Relaxed surfaces of Pr2CuO4 (Cmce)

Miller indices refer to the conventional cell with roughly a = 5.3 Å, b = 12.9 Å, c = 5.6 Å. A slab's termination, or an adsorbate's site, needn't be the most stable one. Unless it was free, the lattice is the bulk crystal's, which may come from another functional.

A (110) slab with H added as an adsorbate (8 Cu, 1 H, 32 O and 16 Pr atoms, net moment 1 μB), relaxed in r2SCAN with the first 15 atoms held:
57
Lattice="7.0184 0 0 0 10.8897 0 0 0 25.3006" pbc="T T F"
Cu 0.886 0.194 6.933
O 2.491 10.226 6.98
Pr 1.532 3.112 7.514
Pr 1.665 8.031 7.464
O 6.664 1.397 7.571
O 2.254 5.355 7.691
O 6.484 4.22 7.8
O 6.616 6.867 7.789
O 6.704 9.61 7.752
Pr 4.402 0.047 8.197
O 3.538 2.243 8.334
Pr 4.517 5.605 8.348
O 3.739 7.9 8.385
Cu 5.919 2.751 8.802
Cu 5.987 8.229 8.827
Pr 0.67 5.517 9.66
Pr 0.627 10.807 9.76
O 1.219 3.092 9.932
O 1.225 8.349 9.878
O 5.427 9.552 10.041
O 5.67 1.373 10.146
O 5.304 4.048 10.165
O 5.632 6.84 10.196
O 2.854 0.128 10.508
Pr 3.374 2.585 10.749
O 2.832 5.786 10.671
Pr 3.411 8.169 10.738
Cu 5.057 0.015 11.362
Cu 5.013 5.453 11.439
Pr 6.695 2.853 12.03
Pr 6.714 8.218 12.037
O 0.262 10.602 12.143
O 0.191 5.289 12.273
O 4.528 9.535 12.604
O 4.659 1.355 12.655
O 4.713 6.848 12.688
O 4.391 4.155 12.805
O 1.83 2.382 12.95
O 1.879 8.017 12.923
Pr 2.41 5.61 13.035
Pr 2.409 10.852 13.143
Cu 4.268 2.74 14.039
Cu 4.187 8.137 13.961
O 6.423 3.086 14.449
Pr 5.803 5.479 14.53
O 6.445 8.346 14.474
Pr 5.553 10.745 14.476
O 3.567 6.677 15.011
O 3.463 9.527 15.009
O 0.792 0.156 15.114
O 3.643 1.422 15.148
Pr 1.415 2.322 15.282
O 1.021 5.761 15.332
Pr 1.56 8.187 15.302
Cu 2.614 5.067 15.966
O 4.292 4.345 16.236
H 4.369 3.403 16.432

A (110) slab with H added as an adsorbate (8 Cu, 1 H, 32 O and 16 Pr atoms, net moment 1 μB), relaxed in r2SCAN with the first 15 atoms held:
57
Lattice="7.0184 0 0 0 10.8897 0 0 0 25.3006" pbc="T T F"
Cu 0.886 0.194 6.933
O 2.491 10.226 6.98
Pr 1.532 3.112 7.514
Pr 1.665 8.031 7.464
O 6.664 1.397 7.571
O 2.254 5.355 7.691
O 6.484 4.22 7.8
O 6.616 6.867 7.789
O 6.704 9.61 7.752
Pr 4.402 0.047 8.197
O 3.538 2.243 8.334
Pr 4.517 5.605 8.348
O 3.739 7.9 8.385
Cu 5.919 2.751 8.802
Cu 5.987 8.229 8.827
Pr 0.655 5.516 9.657
Pr 0.625 10.787 9.783
O 1.222 3.109 9.917
O 1.223 8.33 9.893
O 5.412 9.549 10.029
O 5.676 1.374 10.148
O 5.349 4.089 10.119
O 5.609 6.857 10.252
O 2.857 0.126 10.488
Pr 3.382 2.577 10.73
O 2.82 5.758 10.674
Pr 3.4 8.15 10.747
Cu 5.043 0.002 11.358
Cu 5.038 5.441 11.455
Pr 6.689 2.853 12.028
Pr 6.703 8.181 12.103
O 0.273 10.549 12.147
O 0.206 5.295 12.326
O 4.442 4.029 12.592
O 4.457 9.495 12.568
O 4.706 1.359 12.668
O 1.835 2.382 12.891
O 4.659 6.729 12.877
Pr 2.437 5.473 12.986
O 1.86 7.896 13.067
Pr 2.426 10.874 13.15
Cu 4.154 2.743 13.981
Cu 4.125 8.147 14.029
O 6.352 8.543 14.436
O 6.499 3.136 14.474
Pr 5.556 10.808 14.465
Pr 5.749 5.369 14.612
O 3.597 1.317 15.046
O 3.44 9.555 15.028
O 3.401 4.243 15.055
O 0.8 0.136 15.157
Pr 1.526 2.363 15.291
Pr 1.368 8.421 15.373
O 3.865 6.899 15.611
Cu 2.088 5.24 15.87
O 0.58 6.216 15.87
H 4.186 7.538 16.258

A (110) slab with H added as an adsorbate (8 Cu, 1 H, 32 O and 16 Pr atoms, net moment 1 μB), relaxed in r2SCAN with the first 15 atoms held:
57
Lattice="7.0184 0 0 0 10.8897 0 0 0 25.3006" pbc="T T F"
Cu 0.886 0.194 6.933
O 2.491 10.226 6.98
Pr 1.532 3.112 7.514
Pr 1.665 8.031 7.464
O 6.664 1.397 7.571
O 2.254 5.355 7.691
O 6.484 4.22 7.8
O 6.616 6.867 7.789
O 6.704 9.61 7.752
Pr 4.402 0.047 8.197
O 3.538 2.243 8.334
Pr 4.517 5.605 8.348
O 3.739 7.9 8.385
Cu 5.919 2.751 8.802
Cu 5.987 8.229 8.827
Pr 0.675 5.506 9.677
Pr 0.643 10.82 9.76
O 1.21 3.066 9.925
O 1.223 8.355 9.886
O 5.436 9.542 10.047
O 5.671 1.366 10.142
O 5.306 4.054 10.158
O 5.642 6.848 10.199
O 2.868 0.131 10.478
O 2.837 5.774 10.672
Pr 3.373 2.593 10.756
Pr 3.405 8.162 10.757
Cu 5.037 0.012 11.35
Cu 4.985 5.448 11.419
Pr 6.706 2.807 12.027
Pr 6.708 8.257 12.023
O 0.278 10.639 12.132
O 0.204 5.243 12.239
O 4.66 1.341 12.637
O 4.505 9.549 12.596
O 4.712 6.85 12.67
O 4.404 4.111 12.754
O 1.847 2.439 12.962
O 1.889 8.021 12.951
Pr 2.419 5.577 13.091
Pr 2.417 10.866 13.185
Cu 4.217 2.741 14.024
Cu 4.22 8.074 14.04
Pr 5.914 5.451 14.394
O 6.37 8.415 14.445
O 6.365 3.063 14.484
Pr 5.533 10.761 14.489
O 3.461 9.456 15.048
O 0.782 0.107 15.132
O 3.593 1.375 15.076
O 1.039 5.918 15.092
O 3.791 6.383 15.111
Pr 1.469 8.222 15.291
Pr 1.406 2.313 15.369
Cu 2.995 5.11 16.133
O 2.282 3.739 17.147
H 2.959 3.388 17.73

A (110) slab with H added as an adsorbate (8 Cu, 1 H, 32 O and 16 Pr atoms, net moment 1 μB), relaxed in r2SCAN with the first 15 atoms held:
57
Lattice="7.0184 0 0 0 10.8897 0 0 0 25.3006" pbc="T T F"
Cu 0.886 0.194 6.933
O 2.491 10.226 6.98
Pr 1.532 3.112 7.514
Pr 1.665 8.031 7.464
O 6.664 1.397 7.571
O 2.254 5.355 7.691
O 6.484 4.22 7.8
O 6.616 6.867 7.789
O 6.704 9.61 7.752
Pr 4.402 0.047 8.197
O 3.538 2.243 8.334
Pr 4.517 5.605 8.348
O 3.739 7.9 8.385
Cu 5.919 2.751 8.802
Cu 5.987 8.229 8.827
Pr 0.676 5.519 9.664
Pr 0.609 10.797 9.763
O 1.224 3.113 9.913
O 1.228 8.339 9.883
O 5.416 9.536 10.049
O 5.665 1.356 10.119
O 5.331 4.07 10.149
O 5.622 6.842 10.215
O 2.834 0.126 10.504
Pr 3.386 2.61 10.741
O 2.843 5.772 10.682
Pr 3.407 8.149 10.758
Cu 5.034 0.019 11.351
Cu 5.041 5.45 11.459
Pr 6.716 2.888 12.028
Pr 6.698 8.169 12.06
O 0.214 10.598 12.159
O 0.23 5.317 12.299
O 4.751 1.426 12.605
O 4.47 9.547 12.631
O 4.43 4.094 12.714
O 4.698 6.806 12.779
O 1.857 2.328 12.865
Pr 2.461 5.566 13.047
O 1.867 8.05 12.965
Pr 2.411 10.826 13.046
Cu 4.189 2.645 14.004
Cu 4.218 8.134 14.104
Pr 5.779 10.804 14.335
O 6.366 8.504 14.412
O 6.51 3.047 14.472
Pr 5.611 5.32 14.639
O 3.641 1.083 14.955
O 0.951 0.039 15.071
O 3.4 6.679 15.061
Pr 1.574 2.324 15.258
O 3.422 3.951 15.275
Pr 1.422 8.216 15.334
O 3.555 9.432 15.444
H 3.454 10.416 15.464
O 0.535 6.059 15.762
Cu 2.107 5.133 15.867

A (110) slab with H added as an adsorbate (8 Cu, 1 H, 32 O and 16 Pr atoms, net moment 1 μB), relaxed in r2SCAN with the first 15 atoms held:
57
Lattice="7.0184 0 0 0 10.8897 0 0 0 25.3006" pbc="T T F"
Cu 0.886 0.194 6.933
O 2.491 10.226 6.98
Pr 1.532 3.112 7.514
Pr 1.665 8.031 7.464
O 6.664 1.397 7.571
O 2.254 5.355 7.691
O 6.484 4.22 7.8
O 6.616 6.867 7.789
O 6.704 9.61 7.752
Pr 4.402 0.047 8.197
O 3.538 2.243 8.334
Pr 4.517 5.605 8.348
O 3.739 7.9 8.385
Cu 5.919 2.751 8.802
Cu 5.987 8.229 8.827
Pr 0.683 5.522 9.656
Pr 0.6 10.808 9.761
O 1.221 3.116 9.946
O 1.227 8.331 9.867
O 5.411 9.569 10.011
O 5.35 4.072 10.146
O 5.663 1.403 10.197
O 5.628 6.837 10.203
O 2.838 0.129 10.517
O 2.842 5.757 10.674
Pr 3.411 8.139 10.734
Pr 3.369 2.586 10.761
Cu 5.055 0.021 11.39
Cu 5.011 5.44 11.434
Pr 6.73 8.146 12.027
Pr 6.668 2.926 12.06
O 0.22 10.529 12.123
O 0.23 5.397 12.4
O 4.528 9.49 12.545
O 4.397 4.038 12.646
O 4.672 6.799 12.737
O 4.702 1.344 12.814
O 1.799 2.269 12.922
O 1.896 8.075 12.93
Pr 2.368 10.765 13.036
Pr 2.51 5.563 13.091
Cu 4.112 8.167 13.951
Cu 4.27 2.783 14.105
O 6.418 8.345 14.409
Pr 5.657 10.651 14.422
O 6.512 3.327 14.517
Pr 5.799 5.647 14.63
O 3.503 9.646 14.955
O 0.899 0.089 15.069
O 3.159 4.033 15.129
O 3.441 6.766 15.079
Pr 1.43 2.398 15.222
Pr 1.517 8.352 15.355
O 4.122 1.48 15.563
Cu 2.045 5.257 15.947
O 0.546 6.265 16.015
H 4.385 2.048 16.295

A (110) slab (8 Cu, 32 O and 16 Pr atoms), relaxed in r2SCAN with the first 15 atoms held:
56
Lattice="7.0184 0 0 0 10.8897 0 0 0 25.3006" pbc="T T F"
Cu 0.886 0.194 6.933
O 2.491 10.226 6.98
Pr 1.532 3.112 7.514
Pr 1.665 8.031 7.464
O 6.664 1.397 7.571
O 2.254 5.355 7.691
O 6.484 4.22 7.8
O 6.616 6.867 7.789
O 6.704 9.61 7.752
Pr 4.402 0.047 8.197
O 3.538 2.243 8.334
Pr 4.517 5.605 8.348
O 3.739 7.9 8.385
Cu 5.919 2.751 8.802
Cu 5.987 8.229 8.827
Pr 0.672 5.517 9.664
Pr 0.629 10.798 9.781
O 1.225 3.107 9.918
O 1.224 8.339 9.863
O 5.416 9.544 10.036
O 5.668 1.372 10.138
O 5.342 4.07 10.137
O 5.619 6.84 10.221
O 2.865 0.12 10.493
Pr 3.381 2.581 10.75
O 2.835 5.767 10.678
Pr 3.394 8.16 10.746
Cu 5.06 0.015 11.365
Cu 5.03 5.438 11.438
Pr 6.708 2.868 12.054
Pr 6.698 8.186 12.063
O 0.238 10.58 12.13
O 0.208 5.329 12.328
O 4.477 9.503 12.585
O 4.746 1.382 12.666
O 4.427 4.079 12.662
O 4.679 6.797 12.773
O 1.844 2.347 12.888
O 1.851 8.007 12.944
Pr 2.451 5.543 13.03
Pr 2.407 10.828 13.144
Cu 4.176 2.704 14.003
Cu 4.112 8.113 13.985
O 6.353 8.451 14.418
O 6.537 3.193 14.477
Pr 5.584 10.743 14.454
Pr 5.703 5.402 14.6
O 3.61 1.239 15.008
O 3.483 9.479 15.018
O 0.826 0.096 15.115
O 3.383 6.736 15.061
O 3.404 4.065 15.21
Pr 1.542 2.344 15.289
Pr 1.411 8.318 15.339
O 0.574 6.125 15.834
Cu 2.181 5.272 15.878

A (110) slab with CO added as an adsorbate (1 C, 8 Cu, 33 O and 16 Pr atoms), relaxed in r2SCAN with the first 15 atoms held:
58
Lattice="7.0184 0 0 0 10.8897 0 0 0 25.3006" pbc="T T F"
Cu 0.886 0.194 6.933
O 2.491 10.226 6.98
Pr 1.532 3.112 7.514
Pr 1.665 8.031 7.464
O 6.664 1.397 7.571
O 2.254 5.355 7.691
O 6.484 4.22 7.8
O 6.616 6.867 7.789
O 6.704 9.61 7.752
Pr 4.402 0.047 8.197
O 3.538 2.243 8.334
Pr 4.517 5.605 8.348
O 3.739 7.9 8.385
Cu 5.919 2.751 8.802
Cu 5.987 8.229 8.827
Pr 0.67 5.513 9.664
Pr 0.632 10.8 9.779
O 1.225 3.099 9.915
O 1.224 8.345 9.862
O 5.422 9.543 10.04
O 5.666 1.369 10.134
O 5.338 4.069 10.137
O 5.62 6.841 10.221
O 2.868 0.114 10.493
O 2.838 5.769 10.673
Pr 3.394 8.164 10.746
Pr 3.384 2.582 10.751
Cu 5.057 0.013 11.362
Cu 5.039 5.439 11.443
Pr 6.717 2.859 12.049
Pr 6.702 8.192 12.064
O 0.237 10.595 12.139
O 0.213 5.309 12.292
O 4.48 9.503 12.591
O 4.738 1.383 12.653
O 4.424 4.088 12.673
O 4.699 6.799 12.775
O 1.859 2.36 12.889
O 1.86 7.995 12.923
Pr 2.438 5.554 13.008
Pr 2.414 10.825 13.15
Cu 4.182 2.696 14.005
Cu 4.126 8.108 13.991
O 6.364 8.474 14.425
Pr 5.608 10.758 14.445
O 6.533 3.16 14.463
Pr 5.675 5.366 14.608
O 3.607 1.222 14.998
O 3.489 9.472 15.028
O 0.84 0.128 15.11
O 3.393 6.72 15.05
Pr 1.553 2.353 15.288
O 3.487 4.041 15.278
Pr 1.409 8.277 15.362
O 0.598 6.071 15.78
Cu 2.22 5.241 15.861
C 2.555 9.888 17.438
O 3.18 10.68 17.947

A (110) slab with CO added as an adsorbate (1 C, 8 Cu, 33 O and 16 Pr atoms), relaxed in r2SCAN with the first 15 atoms held:
58
Lattice="7.0184 0 0 0 10.8897 0 0 0 25.3006" pbc="T T F"
Cu 0.886 0.194 6.933
O 2.491 10.226 6.98
Pr 1.532 3.112 7.514
Pr 1.665 8.031 7.464
O 6.664 1.397 7.571
O 2.254 5.355 7.691
O 6.484 4.22 7.8
O 6.616 6.867 7.789
O 6.704 9.61 7.752
Pr 4.402 0.047 8.197
O 3.538 2.243 8.334
Pr 4.517 5.605 8.348
O 3.739 7.9 8.385
Cu 5.919 2.751 8.802
Cu 5.987 8.229 8.827
Pr 0.685 5.518 9.675
Pr 0.63 10.805 9.764
O 1.207 3.096 9.908
O 1.232 8.342 9.892
O 5.431 9.542 10.029
O 5.655 1.371 10.141
O 5.329 4.068 10.133
O 5.634 6.86 10.191
O 2.892 0.127 10.528
Pr 3.355 2.614 10.744
O 2.881 5.717 10.693
Pr 3.405 8.145 10.766
Cu 5.032 0.025 11.367
Cu 4.966 5.453 11.404
Pr 6.687 2.852 12.028
Pr 6.699 8.211 12.041
O 0.164 10.625 12.116
O 0.152 5.333 12.272
O 4.491 9.542 12.591
O 4.71 1.434 12.702
O 4.418 4.077 12.685
O 4.662 6.824 12.704
O 1.802 2.34 12.864
O 1.865 8.053 12.951
Pr 2.411 5.544 13.184
Pr 2.373 10.853 13.164
Cu 4.099 2.726 13.953
Cu 4.178 8.141 14.007
Pr 5.806 5.46 14.445
O 6.384 8.416 14.44
O 6.476 3.179 14.459
Pr 5.571 10.754 14.461
O 3.594 1.314 14.993
O 3.177 4.006 14.993
O 3.461 9.531 15.029
O 0.809 0.143 15.078
O 3.616 6.665 15.117
O 0.96 5.907 15.236
Pr 1.441 2.41 15.292
Pr 1.493 8.266 15.295
Cu 2.634 5.435 16.311
C 2.712 5.219 18.043
O 2.771 5.091 19.182

A (110) slab with H2O added as an adsorbate (8 Cu, 2 H, 33 O and 16 Pr atoms), relaxed in r2SCAN with the first 15 atoms held:
59
Lattice="7.0184 0 0 0 10.8897 0 0 0 25.3006" pbc="T T F"
Cu 0.886 0.194 6.933
O 2.491 10.226 6.98
Pr 1.532 3.112 7.514
Pr 1.665 8.031 7.464
O 6.664 1.397 7.571
O 2.254 5.355 7.691
O 6.484 4.22 7.8
O 6.616 6.867 7.789
O 6.704 9.61 7.752
Pr 4.402 0.047 8.197
O 3.538 2.243 8.334
Pr 4.517 5.605 8.348
O 3.739 7.9 8.385
Cu 5.919 2.751 8.802
Cu 5.987 8.229 8.827
Pr 0.67 5.516 9.661
Pr 0.629 10.797 9.783
O 1.225 3.1 9.913
O 1.225 8.347 9.862
O 5.419 9.546 10.04
O 5.663 1.369 10.138
O 5.339 4.068 10.135
O 5.623 6.845 10.22
O 2.862 0.116 10.511
O 2.844 5.765 10.666
Pr 3.396 8.163 10.748
Pr 3.38 2.582 10.752
Cu 5.054 0.011 11.367
Cu 5.041 5.439 11.439
Pr 6.708 2.861 12.038
Pr 6.711 8.187 12.076
O 0.237 10.592 12.146
O 0.215 5.316 12.277
O 4.478 9.503 12.6
O 4.732 1.373 12.668
O 4.427 4.081 12.663
O 4.7 6.8 12.774
O 1.857 2.391 12.884
O 1.872 7.978 12.911
Pr 2.437 5.549 12.996
Pr 2.396 10.831 13.163
Cu 4.196 2.691 14.013
Cu 4.104 8.111 13.976
O 6.519 3.179 14.444
O 6.39 8.472 14.443
Pr 5.571 10.749 14.459
Pr 5.667 5.372 14.602
O 3.585 1.227 15.013
O 3.407 6.715 15.047
O 3.462 9.466 15.02
O 0.796 0.228 15.123
Pr 1.548 2.439 15.265
O 3.523 4.05 15.266
Pr 1.413 8.2 15.411
O 0.607 5.997 15.781
Cu 2.265 5.245 15.878
H 1.359 10.589 16.446
H 2.697 10.069 17
O 1.75 10.008 17.202

A (110) slab with H2O added as an adsorbate (8 Cu, 2 H, 33 O and 16 Pr atoms), relaxed in r2SCAN with the first 15 atoms held:
59
Lattice="7.0184 0 0 0 10.8897 0 0 0 25.3006" pbc="T T F"
Cu 0.886 0.194 6.933
O 2.491 10.226 6.98
Pr 1.532 3.112 7.514
Pr 1.665 8.031 7.464
O 6.664 1.397 7.571
O 2.254 5.355 7.691
O 6.484 4.22 7.8
O 6.616 6.867 7.789
O 6.704 9.61 7.752
Pr 4.402 0.047 8.197
O 3.538 2.243 8.334
Pr 4.517 5.605 8.348
O 3.739 7.9 8.385
Cu 5.919 2.751 8.802
Cu 5.987 8.229 8.827
Pr 0.663 5.511 9.666
Pr 0.642 10.798 9.764
O 1.216 3.093 9.89
O 1.234 8.349 9.901
O 5.435 9.539 10.036
O 5.661 1.359 10.135
O 5.35 4.092 10.127
O 5.617 6.864 10.24
O 2.889 0.121 10.483
Pr 3.378 2.61 10.726
O 2.848 5.735 10.687
Pr 3.404 8.146 10.789
Cu 5.022 0.008 11.351
Cu 5.023 5.454 11.448
Pr 6.725 2.794 12.001
Pr 6.692 8.234 12.068
O 0.237 10.649 12.123
O 0.198 5.271 12.266
O 4.462 4.044 12.621
O 4.481 9.537 12.581
O 4.69 1.401 12.665
O 1.876 2.392 12.817
O 4.674 6.75 12.858
Pr 2.389 5.489 13.041
O 1.861 7.972 13.004
Pr 2.432 0.01 13.145
Cu 4.096 2.75 13.913
Cu 4.289 8.067 14.232
O 6.528 3.022 14.414
O 6.4 8.597 14.391
Pr 5.592 10.848 14.449
Pr 5.849 5.303 14.495
O 3.313 4.126 14.949
O 3.598 1.366 15.003
O 3.466 9.542 15.048
O 0.853 0.135 15.123
Pr 1.416 8.477 15.308
Pr 1.509 2.425 15.365
O 1.048 5.923 15.404
O 4.494 6.763 15.742
Cu 2.89 5.984 15.823
H 0.859 4.94 16.538
O 0.733 4.102 17.148
H 0.911 4.379 18.05

A (110) slab with H2O added as an adsorbate (8 Cu, 2 H, 33 O and 16 Pr atoms), relaxed in r2SCAN with the first 15 atoms held:
59
Lattice="7.0184 0 0 0 10.8897 0 0 0 25.3006" pbc="T T F"
Cu 0.886 0.194 6.933
O 2.491 10.226 6.98
Pr 1.532 3.112 7.514
Pr 1.665 8.031 7.464
O 6.664 1.397 7.571
O 2.254 5.355 7.691
O 6.484 4.22 7.8
O 6.616 6.867 7.789
O 6.704 9.61 7.752
Pr 4.402 0.047 8.197
O 3.538 2.243 8.334
Pr 4.517 5.605 8.348
O 3.739 7.9 8.385
Cu 5.919 2.751 8.802
Cu 5.987 8.229 8.827
Pr 0.675 5.522 9.656
Pr 0.632 10.801 9.774
O 1.226 3.113 9.927
O 1.226 8.326 9.861
O 5.414 9.55 10.029
O 5.349 4.071 10.141
O 5.672 1.382 10.16
O 5.621 6.839 10.213
O 2.877 0.124 10.477
Pr 3.375 2.567 10.742
O 2.831 5.759 10.67
Pr 3.402 8.157 10.746
Cu 5.088 0.02 11.39
Cu 5.008 5.434 11.428
Pr 6.711 8.179 12.045
Pr 6.697 2.895 12.07
O 0.256 10.535 12.092
O 0.197 5.386 12.37
O 4.496 9.51 12.584
O 4.799 1.38 12.73
O 4.397 4.065 12.653
O 4.64 6.806 12.726
O 1.807 2.286 12.902
Pr 2.463 5.525 13.039
O 1.872 8.029 12.958
Pr 2.406 10.8 13.12
Cu 4.065 2.71 13.97
Cu 4.104 8.102 13.978
O 6.335 8.309 14.416
O 6.573 3.345 14.5
Pr 5.568 10.689 14.514
Pr 5.784 5.581 14.583
O 3.526 9.469 15.05
O 0.88 10.828 15.027
O 3.571 1.255 15.055
O 3.396 6.677 15.075
O 3.181 3.986 15.167
Pr 1.431 8.342 15.343
Pr 1.475 2.226 15.368
H 6.012 2.528 15.611
Cu 2.153 5.321 15.897
O 0.566 6.202 15.958
H 4.936 1.74 16.408
O 5.91 1.806 16.358

A (110) slab with H2O added as an adsorbate (8 Cu, 2 H, 33 O and 16 Pr atoms), relaxed in r2SCAN with the first 15 atoms held:
59
Lattice="7.0184 0 0 0 10.8897 0 0 0 25.3006" pbc="T T F"
Cu 0.886 0.194 6.933
O 2.491 10.226 6.98
Pr 1.532 3.112 7.514
Pr 1.665 8.031 7.464
O 6.664 1.397 7.571
O 2.254 5.355 7.691
O 6.484 4.22 7.8
O 6.616 6.867 7.789
O 6.704 9.61 7.752
Pr 4.402 0.047 8.197
O 3.538 2.243 8.334
Pr 4.517 5.605 8.348
O 3.739 7.9 8.385
Cu 5.919 2.751 8.802
Cu 5.987 8.229 8.827
Pr 0.675 5.513 9.693
Pr 0.633 10.809 9.774
O 1.215 3.104 9.909
O 1.217 8.342 9.874
O 5.423 9.544 10.042
O 5.676 1.373 10.127
O 5.331 4.066 10.137
O 5.612 6.833 10.215
O 2.863 0.126 10.512
O 2.805 5.755 10.75
Pr 3.368 2.622 10.761
Pr 3.387 8.131 10.759
Cu 5.049 0.019 11.343
Cu 4.951 5.441 11.412
Pr 6.717 8.209 12.046
Pr 6.732 2.85 12.05
O 0.231 10.621 12.14
O 0.168 5.328 12.34
O 4.727 1.375 12.636
O 4.491 9.496 12.583
O 4.404 4.107 12.688
O 4.661 6.844 12.719
O 1.868 2.362 12.867
O 1.87 8.036 12.944
Pr 2.425 10.872 13.113
Pr 2.382 5.576 13.243
Cu 4.157 8.156 13.934
Cu 4.193 2.671 13.975
Pr 5.72 5.429 14.437
O 6.409 8.483 14.402
Pr 5.618 10.758 14.433
O 6.52 3.106 14.458
O 3.61 1.244 15.016
O 3.581 6.828 15.036
O 3.534 9.503 14.976
O 0.851 0.039 15.141
O 3.442 4.078 15.136
O 0.796 6.071 15.268
Pr 1.494 8.342 15.312
Pr 1.483 2.242 15.395
H 3.524 4.054 16.097
Cu 1.214 4.973 16.597
O 1.684 3.476 17.532
H 1.53 3.481 18.477

A (131) slab (8 Cu, 32 O and 16 Pr atoms), relaxed in r2SCAN:
56
Lattice="7.5649 0 0 -2.096 8.632 0 0 0 26.961" pbc="T T F"
O 3.665 4.408 8.099
O -0.107 0.504 8.182
O -0.113 6.317 8.35
Cu -0.074 2.313 8.911
Cu 3.69 2.649 9.004
Pr 1.669 5.02 9.055
Pr 5.634 5.013 9.06
O 5.627 2.529 9.186
O 1.772 2.58 9.161
Pr -0.417 8.399 9.397
Pr 3.66 8.601 9.645
O 3.666 1.074 10.239
O 5.269 6.857 10.429
O 2.143 6.71 10.522
O -0.167 4.261 10.702
O -0.021 1.32 10.803
O 3.819 4.03 11.09
Pr 1.88 2.581 11.763
Pr 5.66 2.67 11.797
Cu 3.777 -0.001 11.937
O -0.189 8.435 11.914
Cu 0.015 0.014 12.124
O 5.655 0.197 12.118
Pr 3.646 6.021 12.282
Pr -0.1 5.953 12.406
O 1.644 4.465 13.177
O 3.511 1.829 13.509
O 5.877 4.32 13.452
O 5.515 7.329 13.476
O 1.777 7.452 13.485
O 0.179 1.684 13.784
Pr 1.923 0.196 14.555
Pr 5.742 0.128 14.679
O 3.733 5.952 14.843
Cu 1.808 6.135 14.837
Cu 5.611 6.15 15.024
O -0.084 6.346 15.047
Pr 3.728 3.479 15.164
Pr -0.057 3.568 15.198
O 5.569 2.119 15.871
O 1.844 4.829 16.158
O 1.99 1.888 16.259
O 5.149 8.072 16.439
O 2.022 7.924 16.532
O 5.722 5.075 16.722
Pr 3.632 6.18 17.316
Pr 0.144 6.382 17.564
O 0.051 3.569 17.8
O 3.761 3.62 17.775
Pr 0.154 1.129 17.906
Pr 3.754 1.136 17.901
Cu 5.698 3.5 17.957
Cu 1.897 3.836 18.05
O -0.16 8.464 18.611
O 1.93 5.645 18.779
O 5.723 1.741 18.862

A (110) slab (12 Cu, 48 O and 24 Pr atoms), relaxed in r2SCAN:
84
Lattice="7.0184 0 0 0 10.8897 0 0 0 30.171" pbc="T T F"
Cu 0.95 0.192 8.188
O 2.538 10.199 8.22
Pr 1.538 3.105 8.737
Pr 1.685 8.026 8.74
O 6.702 1.362 8.835
O 2.275 5.343 8.945
O 6.506 4.214 9
O 6.729 9.59 9.028
O 6.639 6.872 9.054
Pr 4.419 0.05 9.448
O 3.574 2.26 9.56
Pr 4.549 5.599 9.568
O 3.739 7.875 9.677
Cu 5.922 2.747 10.016
Cu 6.018 8.228 10.103
Pr 0.691 5.487 10.93
Pr 0.628 10.813 11.036
O 1.206 3.072 11.145
O 1.224 8.363 11.179
O 5.358 4.09 11.342
O 5.429 9.549 11.296
O 5.684 1.379 11.397
O 5.673 6.861 11.464
O 2.844 0.181 11.76
Pr 3.376 2.636 11.962
O 2.81 5.726 11.975
Pr 3.396 8.117 12.027
Cu 5.02 0.022 12.596
Cu 5.009 5.458 12.63
Pr 6.712 2.834 13.279
Pr 6.729 8.209 13.355
O 0.268 10.596 13.49
O 0.206 5.206 13.594
O 4.475 4.085 13.844
O 4.481 9.554 13.821
O 4.703 1.382 13.89
O 4.715 6.813 13.938
O 1.83 2.437 14.162
O 1.837 7.893 14.261
Pr 2.405 0.074 14.423
Pr 2.396 5.503 14.416
Cu 4.071 2.722 15.085
Cu 4.071 8.167 15.085
Pr 5.737 5.371 15.748
Pr 5.746 10.832 15.755
O 6.305 8.441 15.91
O 6.312 3.008 16.009
O 3.427 9.522 16.232
O 3.667 1.36 16.327
O 3.439 4.063 16.281
O 3.661 6.781 16.35
O 0.918 0.239 16.577
O 0.855 5.739 16.681
Pr 1.413 8.126 16.816
Pr 1.431 2.611 16.892
Cu 3.133 10.877 17.541
Cu 3.122 5.423 17.575
Pr 4.746 8.217 18.144
Pr 4.766 2.809 18.209
O 5.332 10.609 18.196
O 5.298 5.264 18.411
O 2.47 9.474 18.707
O 2.784 1.355 18.829
O 2.458 4.066 18.774
O 2.713 6.785 18.875
O 6.937 2.373 19.026
O 6.918 7.971 18.992
Pr 0.496 5.522 19.135
Pr 0.433 10.848 19.241
Cu 2.124 8.106 20.068
Cu 2.22 2.698 20.155
O 4.403 8.46 20.494
O 4.568 3.185 20.611
Pr 3.593 10.735 20.603
Pr 3.723 5.395 20.723
O 1.413 6.744 21.143
O 1.503 9.463 21.117
O 5.867 0.102 21.226
O 1.636 1.231 21.17
O 1.44 4.083 21.336
Pr 6.604 2.34 21.434
Pr 6.458 8.309 21.431
Cu 0.174 5.253 21.983
O 5.604 6.135 21.951
